Relaxed structures from a DFT study of these cases:
- a Se vacancy with added 2 H near the interface of amorphous HfO2 on monolayer WSe2
- a Se vacancy near the interface of amorphous HfO2 on monolayer WSe2

They can include metastable forms and reference structures, such as a clean host or a free molecule. Learned potentials proposed many of the starting structures, and made any amorphous part.

A periodic cell (H10Hf50O104Se31W16, charge -2), relaxed in r2SCAN+rVV10:
211
Lattice="13.1978 0 0 0 11.4296 0 0 0 20.1295" pbc="T T T"
Se 5.329 0.64 1.366
Se 8.712 0.64 1.442
Se 3.632 3.475 1.536
Se 6.927 3.456 1.5
Se 10.308 3.489 1.529
Se 5.276 6.347 1.532
Se 8.641 6.359 1.503
Se 7.026 9.197 1.462
Se 10.327 9.211 1.548
Se 1.98 0.628 1.553
Se 11.962 0.641 1.58
Se 0.355 3.511 1.559
Se 11.954 6.349 1.576
Se 2.026 6.366 1.6
Se 0.394 9.213 1.594
Se 3.64 9.302 1.595
W 7.004 11.141 3.032
W 5.175 2.408 3.138
W 8.632 2.5 3.14
W 6.972 5.391 3.138
W 5.355 8.311 3.144
W 1.998 2.536 3.221
W 11.918 2.548 3.236
W 3.664 5.358 3.221
W 10.274 5.394 3.194
W 8.638 8.273 3.172
W 11.939 8.251 3.242
W 10.28 11.12 3.201
W 3.715 11.328 3.167
W 0.373 5.397 3.25
W 2.044 8.278 3.252
W 0.395 11.118 3.27
H 5.662 0.486 4.014
Se 6.902 3.406 4.738
Se 8.55 0.627 4.812
Se 8.595 6.346 4.825
Se 5.343 6.381 4.789
Se 6.967 9.313 4.793
Se 3.758 9.359 4.824
Se 11.906 0.643 4.906
Se 2.095 0.674 4.928
Se 3.673 3.398 4.894
Se 0.359 3.496 4.91
Se 10.216 3.486 4.856
Se 2.04 6.348 4.895
Se 11.9 6.34 4.905
Se 0.394 9.204 4.927
Se 10.259 9.216 4.878
H 6.095 0.866 6.262
H 2.911 5.82 7.04
H 5.861 6.622 7.03
O 5.436 3.431 7.291
H 8.487 7.086 7.296
H 0.374 0.364 7.521
O 3.538 6.116 7.716
O 0.132 10.873 7.721
O 0.944 2.091 7.782
O 10.981 2.517 7.842
O 6.159 6.3 7.897
Hf 5.979 1.633 7.964
O 8.407 7.75 7.996
O 2.813 9.389 8.202
O 4.019 0.953 8.297
O 7.99 1.362 8.512
O 13.094 5.052 8.508
Hf 12.696 3.172 8.632
O 1.039 7.682 8.557
Hf 5.021 4.676 8.736
O 11.94 8.657 8.924
O 10.682 6.406 9.042
O 6.022 11.147 9.014
Hf 2.41 1.904 9.081
O 3.159 3.806 9.142
Hf 2.993 7.516 9.114
Hf 0.663 9.666 9.114
Hf 10.013 8.274 9.318
O 4.998 8.519 9.344
Hf 4.065 10.492 9.29
Hf 9.922 2.025 9.361
Hf 6.829 7.496 9.47
O 8.78 3.752 9.621
Hf 12.737 6.704 9.571
O 9.882 11.216 9.735
O 5.804 2.997 9.757
O 2.091 11.406 9.806
O 8.118 9.209 9.871
Hf 7.809 11.242 9.902
O 0.847 2.936 10.246
O 6.503 5.555 10.208
O 4.047 6.026 10.238
O 11.767 1.347 10.278
O 11.307 3.655 10.35
Hf 9.917 5.191 10.61
O 1.617 6.255 10.619
O 2.252 9.054 10.637
O 8.805 7.044 10.74
O 13.058 10.585 10.938
Hf 7.281 3.308 11.014
Hf 2.376 4.384 10.993
O 8.382 1.445 11.134
O 3.171 2.104 11.129
O 13.116 8.038 11.21
O 10.495 8.987 11.232
O 11.574 6.077 11.411
O 4.271 10.766 11.367
Hf 11.167 11.115 11.351
O 6.383 7.865 11.592
O 7.057 10.501 11.712
Hf 12.642 2.664 11.812
Hf 1.702 11.005 11.834
Hf 5.235 6.075 11.889
O 8.87 4.358 12.137
Hf 1.717 7.751 12.139
Hf 8.441 8.749 12.074
O 6.281 1.909 12.326
Hf 4.381 1.288 12.426
O 0.882 4.25 12.391
O 3.766 4.675 12.396
O 6.335 4.449 12.521
O 3.813 7.811 12.472
Hf 5.272 9.374 12.613
O 0.756 1.25 12.666
O 11.254 1.253 12.742
Hf 11.691 7.664 12.666
O 9.369 10.668 12.89
Hf 7.635 0.525 13.139
O 1.358 9.507 13.174
O 2.946 0.165 13.369
O 11.786 3.719 13.357
O 9.735 8.051 13.515
O 0.438 7.11 13.622
O 5.597 11.296 13.641
O 7.146 8.936 13.722
O 11.902 9.533 13.684
O 8.555 2.252 13.816
Hf 7.848 4.229 13.924
O 3.686 2.474 13.995
Hf 0.041 5.054 14.137
O 7.979 6.23 14.099
O 5.228 6.309 14.068
O 11.442 6.199 14.164
Hf 10.531 2.405 14.255
Hf 4.278 4.359 14.424
Hf 1.869 1.531 14.468
O 2.668 5.594 14.591
O 4.79 8.999 14.636
O 0.689 3.132 14.842
Hf 10.217 10.031 14.793
O 6.234 3.872 15.072
O 9.603 4.262 15.149
Hf 6.639 7.534 15.1
Hf 0.33 9.392 15.068
O 7.711 11.346 15.124
Hf 9.749 6.489 15.165
O 10.243 0.648 15.289
Hf 3.494 7.286 15.257
O 1.203 11.241 15.444
Hf 5.629 10.723 15.576
O 2.062 8.597 15.779
O 10.155 8.342 15.948
O 11.501 2.597 16.103
O 11.922 10.291 16.053
O 13.152 5.185 16.161
O 7.947 6.816 16.448
O 5.186 7.099 16.414
O 2.278 2.077 16.48
O 4.214 3.977 16.525
O 6.066 1.127 16.649
O 6.693 9.327 16.584
O 12.895 8.002 16.819
O 4 11.071 16.802
Hf 8.301 0.773 16.948
O 8.125 2.853 16.869
Hf 0.239 3.213 16.901
Hf 11.399 0.576 17.137
Hf 6.19 3.389 17.067
O 10.212 5.833 17.102
O 2.944 6.576 17.073
O 9.606 10.6 17.152
Hf 10.088 3.723 17.265
Hf 1.951 0.138 17.404
O 0.081 1.184 17.601
Hf 1.683 7.999 17.834
Hf 10.808 8.906 17.799
Hf 12.375 6.114 17.911
O 9.963 1.68 17.991
O 6.441 5.127 18.042
Hf 3.208 3.114 18.088
O 11.897 4.09 18.17
Hf 4.733 6.472 18.237
Hf 8.164 6.417 18.338
O 1.385 9.945 18.305
Hf 5.081 0.498 18.443
O 1.411 3.768 18.37
O 7.309 0.044 18.544
O 5.216 2.584 18.646
O 8.879 8.353 18.584
Hf 7.092 9.418 18.558
O 11.711 10.558 18.717
O 3.11 1.124 18.782
O 8.995 4.554 18.919
O 0.809 6.603 18.878
O 11.293 7.417 18.936
O 6.462 7.484 18.891
O 3.595 8.075 18.918
H 12.64 10.449 18.987
O 3.61 4.973 19.124
H 4.098 8.906 19.15
O 5.249 10.051 19.088
H 2.691 5.291 19.237
H 8.49 3.982 19.516

A periodic cell (H10Hf50O104Se31W16, charge -2), relaxed in r2SCAN+rVV10:
211
Lattice="13.1978 0 0 0 11.4296 0 0 0 20.1295" pbc="T T T"
Se 5.308 0.619 1.353
Se 8.709 0.623 1.423
Se 6.903 3.439 1.496
Se 10.303 3.49 1.512
Se 5.253 6.336 1.533
Se 8.611 6.351 1.494
Se 7.006 9.214 1.468
Se 10.312 9.204 1.55
Se 1.957 0.626 1.562
Se 11.946 0.635 1.588
Se 0.341 3.508 1.56
Se 3.616 3.456 1.55
Se 11.937 6.349 1.571
Se 2.005 6.364 1.606
Se 0.373 9.21 1.598
Se 3.61 9.301 1.601
W 6.985 11.19 3.001
W 5.16 2.345 3.146
W 8.638 2.487 3.112
W 6.948 5.376 3.136
W 5.326 8.305 3.137
W 1.968 2.531 3.23
W 11.9 2.55 3.233
W 3.646 5.355 3.22
W 10.253 5.391 3.185
W 11.921 8.246 3.244
W 8.623 8.262 3.162
W 10.26 11.113 3.201
W 3.707 11.332 3.169
W 0.352 5.391 3.252
W 2.02 8.277 3.26
W 0.371 11.109 3.277
Se 6.903 3.363 4.723
Se 8.521 0.636 4.804
Se 10.195 3.485 4.843
Se 8.569 6.339 4.82
Se 5.327 6.377 4.787
Se 6.941 9.341 4.756
Se 3.747 9.358 4.827
Se 11.882 0.643 4.907
Se 2.078 0.665 4.932
Se 3.658 3.385 4.889
Se 0.333 3.493 4.916
Se 2.023 6.342 4.901
Se 11.875 6.333 4.902
Se 0.37 9.198 4.935
Se 10.235 9.206 4.875
H 5.679 0.757 5.944
H 5.911 0.226 6.441
H 2.992 5.874 6.981
H 5.905 6.667 7.008
O 5.483 3.456 7.293
H 8.508 7.12 7.278
H 0.405 0.357 7.487
O 3.568 6.121 7.724
O 0.16 10.874 7.718
O 0.978 2.083 7.771
O 10.982 2.551 7.816
O 6.181 6.343 7.883
O 8.438 7.76 8.004
Hf 5.994 1.763 8.135
O 2.851 9.397 8.204
O 4.065 0.979 8.311
O 7.993 1.39 8.498
O 13.12 5.038 8.528
O 1.067 7.684 8.549
Hf 12.719 3.152 8.602
Hf 5.028 4.746 8.719
O 11.968 8.66 8.925
O 6.061 11.159 8.985
Hf 2.426 1.903 9.085
O 3.215 3.8 9.142
O 10.716 6.401 9.058
Hf 3.01 7.532 9.119
Hf 0.689 9.671 9.106
Hf 9.959 2.051 9.348
Hf 10.048 8.266 9.32
Hf 4.098 10.495 9.301
O 5.04 8.54 9.361
Hf 6.865 7.507 9.475
O 8.794 3.771 9.628
Hf 12.774 6.699 9.572
O 5.835 2.952 9.748
O 9.9 11.253 9.706
O 2.126 11.406 9.804
O 8.155 9.218 9.881
Hf 7.838 11.247 9.908
O 11.849 1.35 10.174
O 0.887 2.949 10.223
O 6.509 5.538 10.179
O 4.077 6.041 10.232
O 11.313 3.638 10.34
Hf 9.953 5.196 10.63
O 1.648 6.252 10.608
O 2.283 9.044 10.63
O 8.835 7.042 10.748
O 13.088 10.578 10.925
Hf 7.338 3.323 11.045
Hf 2.408 4.384 10.985
O 8.394 1.459 11.123
O 3.206 2.108 11.128
O 13.146 8.03 11.21
O 10.528 9.004 11.233
Hf 11.209 11.144 11.29
O 11.612 6.065 11.423
O 4.29 10.772 11.371
O 6.423 7.86 11.599
O 7.07 10.513 11.706
Hf 12.681 2.67 11.777
Hf 1.733 10.987 11.844
Hf 5.261 6.081 11.899
Hf 1.748 7.747 12.146
Hf 8.478 8.768 12.085
O 8.902 4.338 12.154
O 6.302 1.927 12.341
O 0.92 4.235 12.378
O 3.809 4.665 12.383
Hf 4.396 1.301 12.451
O 6.391 4.475 12.508
O 3.85 7.808 12.468
O 0.763 1.233 12.646
O 11.237 1.307 12.611
Hf 5.307 9.383 12.612
Hf 11.727 7.663 12.674
O 9.375 10.661 12.896
Hf 7.651 0.525 13.162
O 1.398 9.488 13.168
O 11.808 3.725 13.318
O 2.961 0.167 13.377
O 9.768 8.063 13.531
O 0.457 7.098 13.609
O 5.607 11.298 13.641
O 7.19 8.954 13.728
O 11.96 9.496 13.736
O 8.592 2.249 13.826
O 3.678 2.48 14.004
Hf 7.856 4.221 13.959
Hf 0.061 5.047 14.12
O 7.994 6.224 14.124
O 5.25 6.303 14.07
Hf 10.573 2.404 14.212
O 11.455 6.199 14.168
Hf 4.252 4.366 14.436
Hf 1.856 1.515 14.475
O 2.659 5.621 14.546
O 4.838 9.003 14.623
O 0.667 3.103 14.818
Hf 10.263 9.98 14.793
O 7.681 0.018 15.149
O 10.527 0.574 15.098
O 6.213 3.854 15.058
Hf 6.652 7.553 15.108
Hf 0.362 9.327 15.127
O 9.618 4.265 15.154
Hf 9.765 6.481 15.185
Hf 3.522 7.307 15.235
O 1.168 11.245 15.443
Hf 5.607 10.75 15.595
O 2.197 8.687 15.767
O 10.175 8.309 15.999
O 11.477 2.608 16.092
O 13.158 5.141 16.126
O 11.944 10.156 16.19
O 5.196 7.124 16.413
O 2.257 2.083 16.478
O 4.188 4.002 16.531
O 7.943 6.848 16.47
O 13.125 7.845 16.638
O 6.667 9.372 16.615
O 6.028 1.141 16.704
O 3.976 11.093 16.801
O 8.086 2.872 16.869
Hf 0.216 3.2 16.894
Hf 11.394 0.573 17.048
Hf 8.221 0.788 17.028
O 2.951 6.55 17.026
O 9.553 10.654 16.965
Hf 6.15 3.38 17.064
O 10.187 5.834 17.125
Hf 10.077 3.728 17.263
Hf 1.916 0.123 17.401
O 0.05 1.17 17.589
Hf 12.4 6.15 17.83
Hf 1.711 7.974 17.81
O 9.934 1.66 17.924
Hf 10.624 8.989 17.869
O 6.431 5.122 18.027
Hf 3.166 3.118 18.097
O 11.888 4.115 18.136
Hf 4.705 6.433 18.217
O 1.376 9.913 18.264
O 1.369 3.756 18.374
Hf 8.119 6.401 18.355
Hf 5.02 0.517 18.49
O 7.269 0.027 18.606
O 8.807 8.388 18.63
Hf 6.972 9.402 18.622
O 5.171 2.603 18.656
O 3.061 1.128 18.786
O 11.378 7.523 18.835
O 11.472 10.674 18.763
O 8.968 4.549 18.92
O 0.806 6.587 18.851
O 6.416 7.455 18.904
O 3.591 8.018 18.93
O 3.566 4.968 19.127
O 5.152 10.048 19.095
H 4.066 8.859 19.178
H 12.317 10.605 19.229
H 2.656 5.297 19.275
H 8.479 3.983 19.539

A periodic cell (H10Hf50O104Se31W16, charge -2), relaxed in r2SCAN+rVV10:
211
Lattice="13.1978 0 0 0 11.4296 0 0 0 20.1295" pbc="T T T"
Se 5.193 0.627 1.509
Se 8.617 0.639 1.484
Se 6.933 3.487 1.453
Se 10.263 3.49 1.536
Se 5.193 6.327 1.538
Se 8.564 6.376 1.503
Se 6.92 9.225 1.505
Se 1.871 0.639 1.574
Se 11.862 0.636 1.605
Se 3.536 3.44 1.566
Se 0.298 3.483 1.591
Se 1.929 6.329 1.608
Se 11.879 6.345 1.571
Se 0.292 9.201 1.596
Se 3.534 9.186 1.559
Se 10.229 9.222 1.571
W 5.277 2.543 3.125
W 8.578 2.539 3.141
W 6.913 5.379 3.133
W 6.925 11.165 3.105
W 3.575 5.335 3.222
W 10.208 5.401 3.195
W 11.846 8.239 3.249
W 5.234 8.283 3.161
W 8.541 8.275 3.186
W 3.542 11.079 3.215
W 10.186 11.124 3.233
W 1.925 2.512 3.269
W 11.85 2.543 3.258
W 0.281 5.377 3.265
W 1.945 8.24 3.261
W 0.291 11.099 3.282
H 5.944 1.057 4.042
H 4.563 0.153 4.459
Se 6.921 3.468 4.787
Se 5.267 6.348 4.785
Se 8.52 6.352 4.826
Se 6.854 9.305 4.816
Se 1.971 0.607 4.934
Se 11.82 0.635 4.929
Se 8.485 0.662 4.858
Se 3.656 3.385 4.879
Se 0.283 3.484 4.941
Se 10.16 3.502 4.863
Se 1.951 6.314 4.908
Se 11.817 6.336 4.917
Se 0.291 9.18 4.934
Se 3.627 9.197 4.893
Se 10.167 9.207 4.89
H 3.001 5.86 6.99
H 5.911 6.685 7.005
O 5.515 3.459 7.3
H 8.525 7.117 7.278
H 0.431 0.353 7.481
O 3.582 6.119 7.723
O 0.177 10.875 7.72
O 1.012 2.082 7.765
O 11.009 2.55 7.814
O 6.192 6.356 7.876
O 8.462 7.75 8.01
Hf 6.027 1.776 8.15
O 2.877 9.396 8.204
O 4.1 0.976 8.273
O 8.024 1.395 8.5
O 13.15 5.036 8.531
O 1.091 7.684 8.548
Hf 12.75 3.149 8.595
Hf 5.048 4.757 8.713
O 11.991 8.659 8.925
O 6.092 11.163 8.973
Hf 2.462 1.9 9.073
O 3.246 3.799 9.141
O 10.743 6.397 9.063
Hf 3.032 7.535 9.121
Hf 0.712 9.67 9.104
Hf 9.99 2.052 9.347
Hf 10.073 8.261 9.322
Hf 4.132 10.496 9.29
O 5.065 8.544 9.362
Hf 6.888 7.507 9.474
O 8.821 3.771 9.632
Hf 12.8 6.697 9.573
O 5.862 2.935 9.749
O 9.926 11.256 9.707
O 2.161 11.407 9.794
O 8.181 9.216 9.883
Hf 7.864 11.245 9.907
O 11.88 1.348 10.167
O 0.919 2.943 10.217
O 6.529 5.533 10.169
O 4.1 6.045 10.232
O 11.34 3.635 10.337
Hf 9.981 5.194 10.636
O 1.671 6.25 10.61
O 2.304 9.043 10.628
O 8.86 7.038 10.752
O 13.119 10.579 10.92
Hf 2.431 4.381 10.983
O 8.415 1.456 11.126
O 3.237 2.1 11.12
Hf 7.371 3.321 11.05
O 13.168 8.03 11.209
O 10.552 9.005 11.233
Hf 11.239 11.143 11.286
O 11.641 6.06 11.427
O 4.313 10.771 11.366
O 6.446 7.857 11.599
O 7.092 10.512 11.705
Hf 12.71 2.667 11.772
Hf 1.765 10.986 11.838
Hf 5.284 6.078 11.9
Hf 1.769 7.747 12.147
Hf 8.501 8.767 12.087
O 8.93 4.33 12.161
O 6.325 1.93 12.348
O 0.945 4.229 12.376
O 3.836 4.658 12.381
Hf 4.419 1.3 12.454
O 6.422 4.478 12.504
O 3.871 7.808 12.471
O 0.789 1.23 12.643
O 11.259 1.307 12.602
Hf 5.33 9.383 12.612
Hf 11.751 7.661 12.675
O 9.392 10.658 12.902
Hf 7.67 0.522 13.167
O 1.419 9.489 13.164
O 11.832 3.724 13.312
O 2.985 0.165 13.378
O 9.791 8.06 13.531
O 0.477 7.094 13.604
O 5.627 11.294 13.641
O 7.213 8.952 13.731
O 11.983 9.494 13.738
O 8.613 2.245 13.831
O 3.696 2.479 14.007
Hf 7.873 4.217 13.966
Hf 0.083 5.045 14.117
O 8.011 6.221 14.131
O 5.269 6.299 14.068
Hf 10.596 2.403 14.207
O 11.476 6.197 14.17
Hf 4.265 4.365 14.441
Hf 1.875 1.512 14.477
O 2.673 5.62 14.537
O 4.862 9.002 14.626
O 0.686 3.098 14.816
Hf 10.287 9.979 14.792
O 10.564 0.571 15.085
O 6.226 3.854 15.062
Hf 6.669 7.551 15.111
Hf 0.381 9.329 15.128
O 7.687 0.027 15.158
O 9.636 4.264 15.153
Hf 9.785 6.484 15.185
Hf 3.54 7.306 15.23
O 1.187 11.247 15.448
Hf 5.619 10.753 15.602
O 2.222 8.691 15.759
O 10.181 8.314 16.004
O 11.492 2.609 16.09
O 13.18 5.138 16.122
O 11.961 10.152 16.198
O 5.211 7.117 16.41
O 2.272 2.084 16.484
O 4.199 4.001 16.539
O 7.959 6.851 16.477
O 13.152 7.836 16.615
O 6.666 9.383 16.642
O 6.035 1.147 16.712
O 3.992 11.096 16.815
O 8.095 2.878 16.875
Hf 0.231 3.201 16.894
Hf 11.405 0.575 17.044
Hf 8.226 0.793 17.04
O 2.962 6.543 17.016
O 9.563 10.667 16.952
Hf 6.158 3.379 17.072
O 10.217 5.838 17.114
Hf 10.092 3.734 17.258
Hf 1.919 0.128 17.411
O 0.059 1.17 17.591
Hf 12.411 6.157 17.816
Hf 1.724 7.972 17.797
O 9.945 1.665 17.919
Hf 10.612 9.001 17.878
O 6.439 5.124 18.034
Hf 3.174 3.119 18.111
O 11.903 4.119 18.131
Hf 4.71 6.431 18.214
O 1.383 9.909 18.255
O 1.377 3.753 18.381
Hf 8.115 6.41 18.365
Hf 5.023 0.52 18.496
O 7.27 0.034 18.618
O 8.802 8.399 18.645
O 5.184 2.601 18.672
Hf 6.964 9.41 18.654
O 3.068 1.129 18.797
O 0.815 6.591 18.841
O 11.396 7.539 18.821
O 11.462 10.684 18.767
O 8.99 4.568 18.916
O 6.413 7.459 18.91
O 3.609 8.035 18.892
O 3.575 4.97 19.132
O 5.147 10.066 19.136
H 4.081 8.875 19.152
H 2.666 5.296 19.295
H 12.293 10.616 19.256
H 8.516 4 19.544

A periodic cell (H10Hf50O104Se31W16, charge -1, net moment 1 μB), relaxed in r2SCAN+rVV10:
211
Lattice="13.1978 0 0 0 11.4296 0 0 0 20.1295" pbc="T T T"
Se 5.326 0.635 1.434
Se 8.695 0.633 1.455
Se 6.933 3.467 1.503
Se 10.303 3.479 1.543
Se 5.272 6.347 1.548
Se 8.63 6.352 1.524
Se 7.015 9.195 1.479
Se 1.993 0.619 1.568
Se 11.956 0.635 1.579
Se 0.363 3.497 1.571
Se 3.642 3.46 1.554
Se 11.945 6.34 1.576
Se 2.016 6.362 1.605
Se 0.381 9.205 1.595
Se 10.31 9.205 1.557
Se 3.629 9.27 1.58
W 7.01 11.129 3.058
W 2.015 2.52 3.235
W 5.254 2.452 3.162
W 8.61 2.511 3.158
W 11.919 2.534 3.243
W 3.656 5.361 3.231
W 6.96 5.38 3.163
W 10.273 5.387 3.205
W 11.929 8.242 3.246
W 5.326 8.312 3.163
W 8.625 8.267 3.188
W 10.278 11.119 3.209
W 3.711 11.225 3.187
W 0.366 5.392 3.253
W 2.037 8.28 3.263
W 0.384 11.108 3.274
H 4.941 0.864 4.157
Se 8.554 0.628 4.827
Se 6.93 3.423 4.791
Se 8.592 6.34 4.837
Se 5.328 6.378 4.805
Se 6.954 9.304 4.813
Se 2.078 0.643 4.923
Se 11.901 0.635 4.916
Se 3.685 3.419 4.892
Se 0.365 3.487 4.913
Se 10.221 3.479 4.865
Se 2.025 6.347 4.901
Se 11.897 6.333 4.914
Se 0.376 9.197 4.935
Se 10.255 9.212 4.886
Se 3.741 9.312 4.867
H 6.113 0.912 6.234
H 5.814 6.657 7.048
H 2.817 5.718 7.177
O 5.435 3.439 7.275
H 8.495 7.05 7.316
H 0.383 0.368 7.535
O 3.53 6.107 7.7
O 0.144 10.868 7.702
O 0.951 2.092 7.771
O 10.992 2.513 7.832
O 6.14 6.314 7.893
Hf 5.984 1.641 7.97
O 8.411 7.737 7.992
O 2.825 9.389 8.187
O 4.022 0.957 8.283
O 7.998 1.36 8.498
O 13.106 5.054 8.486
O 1.049 7.682 8.549
Hf 12.702 3.176 8.63
Hf 5.024 4.678 8.733
O 11.947 8.655 8.914
O 10.69 6.404 9.034
O 6.029 11.148 8.995
Hf 2.415 1.905 9.077
O 3.162 3.81 9.132
Hf 3.003 7.521 9.114
Hf 0.666 9.665 9.109
Hf 10.019 8.272 9.315
O 5.003 8.521 9.339
Hf 4.071 10.494 9.282
Hf 9.93 2.023 9.355
Hf 6.834 7.495 9.471
O 8.789 3.752 9.612
Hf 12.744 6.703 9.563
O 5.816 2.989 9.735
O 9.888 11.214 9.728
O 2.096 11.407 9.796
O 8.123 9.207 9.86
Hf 7.817 11.24 9.892
O 0.853 2.935 10.241
O 6.512 5.546 10.197
O 4.058 6.027 10.233
O 11.767 1.349 10.28
O 11.319 3.658 10.339
Hf 9.925 5.191 10.605
O 1.625 6.254 10.61
O 2.26 9.052 10.624
O 8.812 7.043 10.736
O 13.065 10.586 10.929
Hf 7.29 3.311 11.005
Hf 2.38 4.382 10.992
O 8.39 1.446 11.122
O 3.178 2.107 11.119
O 13.123 8.039 11.2
O 10.502 8.986 11.226
Hf 11.173 11.114 11.349
O 11.582 6.078 11.404
O 4.274 10.769 11.358
O 6.389 7.862 11.585
O 7.064 10.5 11.701
Hf 12.646 2.664 11.811
Hf 1.71 11.01 11.827
Hf 5.241 6.072 11.885
O 8.877 4.353 12.129
Hf 1.722 7.752 12.131
Hf 8.448 8.75 12.069
O 6.288 1.91 12.313
Hf 4.388 1.292 12.42
O 0.887 4.251 12.388
O 3.771 4.675 12.393
O 6.343 4.448 12.514
O 3.817 7.81 12.462
Hf 5.275 9.375 12.6
O 11.264 1.248 12.747
O 0.764 1.253 12.661
Hf 11.698 7.663 12.659
O 9.375 10.669 12.883
Hf 7.642 0.526 13.128
O 1.365 9.511 13.166
O 2.953 0.168 13.363
O 11.793 3.717 13.356
O 9.742 8.054 13.511
O 0.445 7.113 13.617
O 5.604 11.298 13.627
O 7.149 8.938 13.713
O 11.908 9.537 13.673
O 8.561 2.251 13.812
Hf 7.855 4.228 13.916
O 3.693 2.476 13.991
Hf 0.049 5.056 14.135
O 7.986 6.23 14.09
O 5.231 6.308 14.06
O 11.449 6.201 14.16
Hf 10.537 2.403 14.253
Hf 4.282 4.36 14.422
Hf 1.877 1.533 14.463
O 2.672 5.595 14.59
O 4.793 9 14.626
O 0.698 3.135 14.844
Hf 10.226 10.032 14.783
O 6.24 3.875 15.068
O 9.61 4.263 15.147
Hf 6.64 7.531 15.083
Hf 0.338 9.4 15.055
O 7.713 11.342 15.116
Hf 9.755 6.491 15.157
O 10.231 0.65 15.301
Hf 3.495 7.289 15.252
O 1.214 11.242 15.442
Hf 5.635 10.725 15.557
O 2.06 8.597 15.781
O 10.159 8.347 15.943
O 11.928 10.298 16.041
O 11.51 2.595 16.103
O 13.156 5.188 16.163
O 7.948 6.823 16.437
O 5.189 7.101 16.404
O 2.289 2.076 16.48
O 4.221 3.984 16.528
O 6.071 1.132 16.634
O 6.69 9.328 16.577
O 12.89 8.008 16.832
O 4.012 11.066 16.799
Hf 8.313 0.773 16.935
O 8.134 2.855 16.872
Hf 0.245 3.217 16.9
Hf 11.405 0.574 17.14
Hf 6.197 3.385 17.059
O 10.21 5.839 17.103
O 2.947 6.578 17.073
O 9.613 10.599 17.171
Hf 10.097 3.724 17.258
Hf 1.952 0.139 17.402
O 0.09 1.184 17.602
Hf 1.686 8.001 17.834
Hf 10.818 8.904 17.793
Hf 12.377 6.119 17.912
O 9.972 1.683 17.994
O 6.45 5.123 18.042
Hf 3.215 3.111 18.083
O 11.903 4.094 18.172
Hf 4.739 6.466 18.222
Hf 8.171 6.417 18.32
O 1.394 9.947 18.317
Hf 5.087 0.494 18.418
O 1.42 3.763 18.376
O 7.31 0.044 18.531
Hf 7.098 9.416 18.534
O 5.227 2.575 18.648
O 8.88 8.352 18.591
O 11.738 10.548 18.713
O 3.118 1.12 18.783
O 9.006 4.558 18.923
O 0.813 6.606 18.884
O 11.293 7.417 18.945
O 6.463 7.484 18.89
O 3.608 8.074 18.921
H 12.678 10.429 18.941
O 3.618 4.97 19.135
H 4.12 8.907 19.132
O 5.263 10.062 19.117
H 2.696 5.287 19.223
H 8.476 3.969 19.477
